Relaxed structures from a DFT study of the reaction H2(g) + C2H5* → H* + C2H6(g) (exchange with a surface group; the molecule's H atom bonds to the surface group's C atom, and the rest of the molecule stays on the surface) at a surface Al atom on otherwise H-covered AlN(0001)

They can include metastable forms and reference structures, such as a clean host or a free molecule. Learned potentials proposed many of the starting structures, and made any amorphous part.

A slab (Al48B3C2F9H22N48), relaxed in r2SCAN+rVV10 with the first 45 atoms held:
132
Lattice="10.7519 0 0 -5.3759 9.3114 0 0 0 27.5" pbc="T T F"
F 3.006 1.156 6
F 8.248 2.026 6
F -0.502 3.026 6
F -2.37 4.259 6
F 2.872 5.129 6
F 4.874 6.13 6
F 3.006 7.363 6
F -2.504 8.233 6
F -0.502 9.234 6
B 3.584 0 6.457
B -1.792 3.104 6.457
B 3.584 6.208 6.457
H 8.96 0 6.987
H 0.896 1.552 6.987
H 6.272 1.552 6.987
H 3.584 3.104 6.987
H 0.896 4.656 6.987
H 6.272 4.656 6.987
H -1.792 6.208 6.987
H -4.48 7.76 6.987
H 0.896 7.76 6.987
N 3.584 0 7.997
N 8.96 0 7.997
N 0.896 1.552 7.997
N 6.272 1.552 7.997
N -1.792 3.104 7.997
N 3.584 3.104 7.997
N 0.896 4.656 7.997
N 6.272 4.656 7.997
N -1.792 6.208 7.997
N 3.584 6.208 7.997
N -4.48 7.76 7.997
N 0.896 7.76 7.997
Al 1.792 0 8.585
Al 7.168 0 8.585
Al -0.896 1.552 8.585
Al 4.48 1.552 8.585
Al 1.792 3.104 8.585
Al 7.168 3.104 8.585
Al -0.896 4.656 8.585
Al 4.48 4.656 8.585
Al -3.584 6.208 8.585
Al 1.792 6.208 8.585
Al -0.896 7.76 8.585
Al 4.48 7.76 8.585
N 1.784 -0.001 10.467
N -0.893 1.549 10.474
N 4.483 1.557 10.468
N 1.792 3.104 10.46
N 7.163 3.107 10.473
N -0.893 4.663 10.474
N 4.481 4.652 10.474
N -3.583 6.208 10.463
N 1.789 6.208 10.477
N -0.894 7.753 10.467
N 4.484 7.759 10.476
N 1.791 9.309 10.458
Al 0.899 1.55 11.091
Al 6.272 1.551 11.082
Al -1.791 3.107 11.084
Al 3.584 3.103 11.09
Al 0.897 4.655 11.09
Al 6.268 4.659 11.092
Al -1.791 6.212 11.097
Al 3.585 6.205 11.095
Al -4.477 7.762 11.095
Al 0.89 7.759 11.092
Al -1.793 9.309 11.076
Al 3.584 9.308 11.083
N 6.279 1.548 12.95
N 0.901 1.551 12.964
N -1.789 3.111 12.993
N 3.582 3.098 12.963
N 0.899 4.653 12.964
N 6.264 4.662 12.969
N -1.794 6.216 12.975
N 3.586 6.201 13.015
N -4.472 7.762 12.97
N 0.885 7.762 12.967
N -1.794 9.308 12.964
N 3.583 9.305 12.953
Al 1.792 0.003 13.595
Al 4.489 1.549 13.566
Al 9.867 1.527 13.557
Al 1.795 3.101 13.612
Al 7.141 3.106 13.559
Al 4.487 4.617 13.6
Al -0.881 4.686 13.578
Al -3.585 6.21 13.618
Al 1.76 6.212 13.576
Al -0.9 7.764 13.608
Al 4.499 7.782 13.577
Al 1.793 9.308 13.596
N 4.512 1.544 15.423
N 9.842 1.539 15.442
N 7.161 3.119 15.446
N 1.801 9.304 15.447
N 1.794 0.014 15.48
N 1.792 3.101 15.47
N 4.464 4.622 15.519
N -0.885 4.669 15.478
N 1.775 6.214 15.467
N 7.163 6.206 15.475
N -0.909 7.776 15.502
N 4.49 7.764 15.471
Al -1.792 3.107 15.728
Al 3.578 6.206 15.741
Al 3.589 0.036 15.964
Al 6.301 1.54 16.11
Al 0.875 1.571 16.14
Al 3.567 3.03 16.184
Al 0.915 4.641 16.166
Al 6.282 4.669 16.175
Al -1.812 6.218 16.177
Al -4.464 7.754 16.163
Al 0.9 7.785 16.162
Al 3.562 9.309 16.163
H 0.746 1.577 17.717
H 6.368 1.573 17.691
H 0.969 4.666 17.749
H -4.446 7.784 17.748
H 0.906 7.796 17.746
H 3.583 9.303 17.742
H 6.279 4.635 17.758
H -1.799 6.207 17.761
H 2.652 0.431 17.85
H 4.515 0.455 17.873
C 3.561 2.447 18.09
C 3.572 0.915 18.241
H 2.686 2.831 18.619
H 4.439 2.833 18.615
H 3.561 0.557 19.275

A slab (Al48B3C2F9H24N48), relaxed in r2SCAN+rVV10 with the first 45 atoms held:
134
Lattice="10.7519 0 0 -5.3759 9.3114 0 0 0 27.5" pbc="T T F"
F 3.006 1.156 6
F 8.248 2.026 6
F -0.502 3.026 6
F -2.37 4.259 6
F 2.872 5.129 6
F 4.874 6.13 6
F 3.006 7.363 6
F -2.504 8.233 6
F -0.502 9.234 6
B 3.584 0 6.457
B -1.792 3.104 6.457
B 3.584 6.208 6.457
H 8.96 0 6.987
H 0.896 1.552 6.987
H 6.272 1.552 6.987
H 3.584 3.104 6.987
H 0.896 4.656 6.987
H 6.272 4.656 6.987
H -1.792 6.208 6.987
H -4.48 7.76 6.987
H 0.896 7.76 6.987
N 3.584 0 7.997
N 8.96 0 7.997
N 0.896 1.552 7.997
N 6.272 1.552 7.997
N -1.792 3.104 7.997
N 3.584 3.104 7.997
N 0.896 4.656 7.997
N 6.272 4.656 7.997
N -1.792 6.208 7.997
N 3.584 6.208 7.997
N -4.48 7.76 7.997
N 0.896 7.76 7.997
Al 1.792 0 8.585
Al 7.168 0 8.585
Al -0.896 1.552 8.585
Al 4.48 1.552 8.585
Al 1.792 3.104 8.585
Al 7.168 3.104 8.585
Al -0.896 4.656 8.585
Al 4.48 4.656 8.585
Al -3.584 6.208 8.585
Al 1.792 6.208 8.585
Al -0.896 7.76 8.585
Al 4.48 7.76 8.585
N 1.785 -0.001 10.469
N -0.894 1.549 10.475
N 4.482 1.557 10.47
N 1.792 3.104 10.461
N 7.163 3.108 10.475
N -0.893 4.663 10.476
N 4.482 4.651 10.47
N -3.583 6.208 10.465
N 1.787 6.208 10.474
N -0.894 7.753 10.469
N 4.485 7.761 10.472
N 1.791 9.309 10.459
Al 0.9 1.55 11.091
Al 6.272 1.551 11.082
Al -1.791 3.108 11.085
Al 3.585 3.105 11.092
Al 0.898 4.656 11.091
Al 6.267 4.66 11.094
Al -1.791 6.212 11.097
Al 3.586 6.204 11.087
Al -4.479 7.761 11.096
Al 0.891 7.758 11.093
Al -1.793 9.309 11.078
Al 3.584 9.307 11.083
N 6.279 1.549 12.951
N 0.902 1.55 12.965
N -1.79 3.111 12.997
N 3.582 3.102 12.965
N 0.901 4.654 12.966
N 6.261 4.664 12.972
N -1.793 6.216 12.977
N 3.586 6.201 12.992
N -4.476 7.761 12.973
N 0.887 7.761 12.969
N -1.795 9.308 12.968
N 3.583 9.302 12.954
Al 1.789 0.001 13.595
Al 9.867 1.524 13.555
Al 4.489 1.553 13.564
Al 1.796 3.101 13.609
Al 7.138 3.108 13.558
Al 4.478 4.631 13.607
Al -0.877 4.688 13.578
Al -3.586 6.21 13.616
Al 1.776 6.212 13.579
Al -0.898 7.763 13.607
Al 4.49 7.768 13.582
Al 1.794 9.308 13.594
N 4.511 1.544 15.424
N 9.844 1.539 15.44
N 7.161 3.119 15.45
N 1.8 9.306 15.446
N 1.792 0.011 15.486
N 1.791 3.098 15.468
N 4.46 4.628 15.52
N -0.882 4.669 15.483
N 1.784 6.214 15.463
N 7.165 6.205 15.474
N -0.907 7.776 15.504
N 4.484 7.757 15.47
Al -1.792 3.106 15.721
Al 3.577 6.207 15.857
Al 3.589 0.036 15.954
Al 6.3 1.54 16.11
Al 0.873 1.572 16.138
Al 3.569 3.034 16.177
Al 0.921 4.645 16.152
Al 6.278 4.669 16.167
Al -1.812 6.218 16.177
Al -4.472 7.751 16.152
Al 0.904 7.781 16.15
Al 3.565 9.307 16.152
H 0.742 1.588 17.717
H 6.362 1.57 17.693
H 1.024 4.693 17.739
H 0.94 7.77 17.738
H 6.254 7.751 17.743
H 3.591 9.294 17.734
H 6.256 4.655 17.754
H -1.801 6.209 17.762
H 2.644 0.456 17.858
H 4.508 0.475 17.878
H 3.144 6.157 17.903
H 3.875 6.379 17.919
C 3.56 2.467 18.09
C 3.566 0.935 18.249
H 2.684 2.856 18.614
H 4.44 2.853 18.614
H 3.556 0.584 19.285

A slab (Al48B3C2F9H24N48), relaxed in r2SCAN+rVV10 with the first 45 atoms held:
134
Lattice="10.7519 0 0 -5.3759 9.3114 0 0 0 27.5" pbc="T T F"
F 3.006 1.156 6
F 8.248 2.026 6
F -0.502 3.026 6
F -2.37 4.259 6
F 2.872 5.129 6
F 4.874 6.13 6
F 3.006 7.363 6
F -2.504 8.233 6
F -0.502 9.234 6
B 3.584 0 6.457
B -1.792 3.104 6.457
B 3.584 6.208 6.457
H 8.96 0 6.987
H 0.896 1.552 6.987
H 6.272 1.552 6.987
H 3.584 3.104 6.987
H 0.896 4.656 6.987
H 6.272 4.656 6.987
H -1.792 6.208 6.987
H -4.48 7.76 6.987
H 0.896 7.76 6.987
N 3.584 0 7.997
N 8.96 0 7.997
N 0.896 1.552 7.997
N 6.272 1.552 7.997
N -1.792 3.104 7.997
N 3.584 3.104 7.997
N 0.896 4.656 7.997
N 6.272 4.656 7.997
N -1.792 6.208 7.997
N 3.584 6.208 7.997
N -4.48 7.76 7.997
N 0.896 7.76 7.997
Al 1.792 0 8.585
Al 7.168 0 8.585
Al -0.896 1.552 8.585
Al 4.48 1.552 8.585
Al 1.792 3.104 8.585
Al 7.168 3.104 8.585
Al -0.896 4.656 8.585
Al 4.48 4.656 8.585
Al -3.584 6.208 8.585
Al 1.792 6.208 8.585
Al -0.896 7.76 8.585
Al 4.48 7.76 8.585
N 1.788 0.001 10.474
N 7.167 0 10.458
N -0.892 1.549 10.473
N 4.48 1.557 10.474
N 1.794 3.104 10.462
N 7.163 3.105 10.474
N 4.482 4.649 10.47
N -0.892 4.66 10.474
N 1.786 6.206 10.47
N 7.167 6.207 10.46
N -0.895 7.757 10.473
N 4.484 7.763 10.469
Al 3.584 0.002 11.091
Al 0.898 1.554 11.092
Al 6.27 1.552 11.087
Al -1.792 3.104 11.085
Al 3.585 3.106 11.098
Al 0.899 4.655 11.094
Al 6.267 4.657 11.092
Al -1.793 6.208 11.087
Al 3.584 6.205 11.082
Al -4.48 7.76 11.089
Al 0.897 7.756 11.087
Al 3.585 9.309 11.084
N 3.584 0.003 13.004
N 6.272 1.549 12.958
N 0.898 1.556 12.968
N -1.792 3.105 12.994
N 3.583 3.107 12.974
N 0.902 4.652 12.969
N 6.264 4.662 12.966
N -1.795 6.207 12.96
N 3.584 6.204 12.979
N -4.477 7.758 12.961
N 0.898 7.756 12.958
N 3.583 9.307 12.953
Al 1.764 0 13.581
Al 9.864 1.526 13.568
Al 4.496 1.579 13.589
Al 1.797 3.103 13.628
Al 7.139 3.107 13.565
Al 4.481 4.646 13.605
Al -0.881 4.679 13.572
Al -3.585 6.208 13.609
Al 1.782 6.208 13.584
Al -0.882 7.736 13.573
Al 4.487 7.767 13.573
Al 1.793 9.307 13.595
N 4.489 7.764 15.448
N 1.796 9.302 15.443
N 1.783 0.005 15.479
N 9.848 1.54 15.46
N 4.499 1.56 15.485
N 1.796 3.099 15.487
N 7.154 3.109 15.452
N -0.893 4.664 15.465
N 4.475 4.658 15.5
N -3.582 6.208 15.463
N 1.788 6.209 15.468
N -0.892 7.748 15.465
Al 3.589 0.002 15.746
Al 8.954 3.105 15.737
Al 3.582 6.223 15.873
Al 3.564 9.298 16.143
Al 6.308 1.528 16.153
Al 0.888 1.569 16.172
Al 3.573 3.105 16.229
Al 0.904 4.645 16.156
Al 6.282 4.673 16.162
Al -1.813 6.208 16.169
Al 6.276 7.742 16.158
Al 0.905 7.775 16.156
H 0.77 1.532 17.746
H 6.459 1.512 17.726
H 6.304 4.64 17.744
H 0.883 4.679 17.736
H -1.796 6.216 17.749
H 6.233 7.73 17.741
H 0.901 7.773 17.738
H 3.58 9.188 17.725
H 3.615 6.847 17.805
H 3.545 6.089 17.905
C 3.655 2.854 18.179
H 2.889 2.087 18.381
H 4.61 2.347 18.361
H 2.576 4.511 19.134
C 3.511 3.957 19.233
H 4.35 4.657 19.179
H 3.527 3.546 20.246

A slab (Al48B3C2F9H24N48), relaxed in r2SCAN+rVV10 with the first 45 atoms held:
134
Lattice="10.7519 0 0 -5.3759 9.3114 0 0 0 27.5" pbc="T T F"
F 3.006 1.156 6
F 8.248 2.026 6
F -0.502 3.026 6
F -2.37 4.259 6
F 2.872 5.129 6
F 4.874 6.13 6
F 3.006 7.363 6
F -2.504 8.233 6
F -0.502 9.234 6
B 3.584 0 6.457
B -1.792 3.104 6.457
B 3.584 6.208 6.457
H 8.96 0 6.987
H 0.896 1.552 6.987
H 6.272 1.552 6.987
H 3.584 3.104 6.987
H 0.896 4.656 6.987
H 6.272 4.656 6.987
H -1.792 6.208 6.987
H -4.48 7.76 6.987
H 0.896 7.76 6.987
N 3.584 0 7.997
N 8.96 0 7.997
N 0.896 1.552 7.997
N 6.272 1.552 7.997
N -1.792 3.104 7.997
N 3.584 3.104 7.997
N 0.896 4.656 7.997
N 6.272 4.656 7.997
N -1.792 6.208 7.997
N 3.584 6.208 7.997
N -4.48 7.76 7.997
N 0.896 7.76 7.997
Al 1.792 0 8.585
Al 7.168 0 8.585
Al -0.896 1.552 8.585
Al 4.48 1.552 8.585
Al 1.792 3.104 8.585
Al 7.168 3.104 8.585
Al -0.896 4.656 8.585
Al 4.48 4.656 8.585
Al -3.584 6.208 8.585
Al 1.792 6.208 8.585
Al -0.896 7.76 8.585
Al 4.48 7.76 8.585
N 1.787 0 10.474
N 7.168 -0.001 10.458
N -0.893 1.548 10.474
N 4.48 1.557 10.475
N 1.793 3.104 10.461
N 7.163 3.105 10.474
N -0.892 4.66 10.474
N 4.482 4.65 10.47
N -3.585 6.207 10.461
N 1.787 6.206 10.471
N -0.894 7.756 10.473
N 4.483 7.763 10.47
Al 3.583 0.001 11.089
Al 0.899 1.553 11.092
Al 6.271 1.551 11.086
Al -1.792 3.105 11.085
Al 3.584 3.107 11.095
Al 0.899 4.655 11.093
Al 6.267 4.657 11.093
Al -1.792 6.208 11.087
Al 3.585 6.204 11.084
Al -4.481 7.76 11.09
Al 0.897 7.758 11.088
Al 3.584 9.309 11.085
N 3.582 0.001 13
N 6.273 1.549 12.956
N 0.9 1.556 12.967
N -1.792 3.106 12.994
N 3.581 3.108 12.969
N 0.902 4.652 12.969
N 6.265 4.66 12.968
N -1.794 6.208 12.96
N 3.587 6.203 12.983
N -4.481 7.759 12.963
N 0.899 7.758 12.959
N 3.581 9.306 12.956
Al 1.764 -0.001 13.581
Al 9.866 1.526 13.565
Al 4.493 1.579 13.577
Al 1.797 3.103 13.629
Al 7.139 3.105 13.566
Al 4.483 4.64 13.606
Al -0.88 4.68 13.574
Al -3.584 6.21 13.605
Al 1.782 6.208 13.581
Al -0.881 7.738 13.574
Al 4.485 7.769 13.58
Al 1.793 9.31 13.601
N 1.781 0.001 15.482
N 9.851 1.541 15.452
N 4.492 1.563 15.463
N 1.796 3.1 15.489
N 7.157 3.104 15.456
N 4.479 4.648 15.506
N -0.892 4.666 15.47
N -3.58 6.213 15.456
N 1.789 6.211 15.464
N -0.89 7.753 15.467
N 4.481 7.764 15.461
N 1.792 9.31 15.453
Al 3.588 0.006 15.748
Al 8.957 3.103 15.733
Al 3.582 6.213 15.863
Al 6.286 1.532 16.151
Al 0.887 1.568 16.167
Al 3.577 3.09 16.238
Al 0.907 4.648 16.156
Al 6.291 4.676 16.155
Al -1.813 6.213 16.17
Al 6.273 7.739 16.159
Al 0.908 7.776 16.156
Al 3.563 9.309 16.154
H 0.768 1.534 17.741
H 6.3 1.54 17.731
H 0.912 4.729 17.739
H 6.347 4.679 17.731
H -1.798 6.231 17.749
H 6.206 7.703 17.743
H 0.923 7.755 17.739
H 3.574 9.284 17.735
H 3.161 6.179 17.889
H 3.862 6.485 17.898
C 3.434 2.835 18.193
H 3.429 1.732 18.3
H 2.402 3.108 18.44
H 5.379 3.046 19.174
C 4.354 3.394 19.283
H 4.391 4.485 19.266
H 4.003 3.099 20.275

A slab (Al48B3F9H18N48), relaxed in r2SCAN+rVV10 with the first 45 atoms held:
126
Lattice="10.7519 0 0 -5.3759 9.3114 0 0 0 27.5" pbc="T T F"
F 3.006 1.156 6
F 8.248 2.026 6
F -0.502 3.026 6
F -2.37 4.259 6
F 2.872 5.129 6
F 4.874 6.13 6
F 3.006 7.363 6
F -2.504 8.233 6
F -0.502 9.234 6
B 3.584 0 6.457
B -1.792 3.104 6.457
B 3.584 6.208 6.457
H 8.96 0 6.987
H 0.896 1.552 6.987
H 6.272 1.552 6.987
H 3.584 3.104 6.987
H 0.896 4.656 6.987
H 6.272 4.656 6.987
H -1.792 6.208 6.987
H -4.48 7.76 6.987
H 0.896 7.76 6.987
N 3.584 0 7.997
N 8.96 0 7.997
N 0.896 1.552 7.997
N 6.272 1.552 7.997
N -1.792 3.104 7.997
N 3.584 3.104 7.997
N 0.896 4.656 7.997
N 6.272 4.656 7.997
N -1.792 6.208 7.997
N 3.584 6.208 7.997
N -4.48 7.76 7.997
N 0.896 7.76 7.997
Al 1.792 0 8.585
Al 7.168 0 8.585
Al -0.896 1.552 8.585
Al 4.48 1.552 8.585
Al 1.792 3.104 8.585
Al 7.168 3.104 8.585
Al -0.896 4.656 8.585
Al 4.48 4.656 8.585
Al -3.584 6.208 8.585
Al 1.792 6.208 8.585
Al -0.896 7.76 8.585
Al 4.48 7.76 8.585
N 1.788 0 10.473
N 7.168 0 10.46
N -0.894 1.548 10.473
N 4.482 1.556 10.473
N 1.792 3.104 10.46
N 7.163 3.104 10.473
N -0.894 4.66 10.473
N 4.482 4.652 10.473
N -3.584 6.208 10.46
N 1.787 6.207 10.473
N -0.894 7.756 10.473
N 4.482 7.763 10.473
Al 3.584 0 11.088
Al 8.96 0 11.09
Al 0.896 1.552 11.09
Al 6.272 1.552 11.09
Al -1.792 3.104 11.088
Al 3.584 3.104 11.09
Al 0.896 4.655 11.09
Al 6.272 4.656 11.09
Al -1.792 6.208 11.09
Al 3.584 6.208 11.088
Al -4.48 7.759 11.09
Al 0.896 7.76 11.09
N 3.584 0 12.997
N 8.957 0 12.962
N 6.273 1.55 12.962
N 0.897 1.554 12.962
N -1.792 3.104 12.997
N 3.581 3.104 12.962
N 0.897 4.653 12.962
N 6.273 4.658 12.962
N -1.795 6.208 12.962
N 3.584 6.208 12.996
N -4.479 7.757 12.962
N 0.897 7.762 12.962
Al 1.767 0 13.578
Al 7.168 0 13.613
Al -0.883 1.53 13.578
Al 4.493 1.574 13.579
Al 1.792 3.104 13.614
Al 7.143 3.104 13.579
Al 4.493 4.634 13.578
Al -0.883 4.678 13.578
Al -3.584 6.208 13.613
Al 1.767 6.208 13.578
Al -0.883 7.738 13.578
Al 4.493 7.782 13.578
N 1.782 0 15.469
N 7.168 0 15.465
N -0.891 1.543 15.469
N 4.485 1.561 15.47
N 1.792 3.104 15.465
N 7.158 3.103 15.469
N 4.485 4.647 15.469
N -0.891 4.665 15.469
N -3.584 6.207 15.465
N 1.782 6.207 15.469
N -0.891 7.751 15.469
N 4.485 7.769 15.469
Al 3.584 0 15.754
Al -1.792 3.104 15.754
Al 3.584 6.208 15.754
Al 8.939 0 16.175
Al 6.282 1.534 16.175
Al 0.906 1.57 16.175
Al 3.563 3.104 16.175
Al 0.906 4.638 16.175
Al 6.282 4.673 16.175
Al -1.813 6.208 16.175
Al -4.47 7.741 16.175
Al 0.907 7.777 16.175
H 8.957 0.001 17.752
H 6.273 1.548 17.753
H 0.898 1.554 17.753
H 3.581 3.106 17.753
H 0.896 4.653 17.753
H 6.274 4.658 17.753
H -1.796 6.208 17.753
H 0.899 7.762 17.752
H 6.272 7.756 17.753
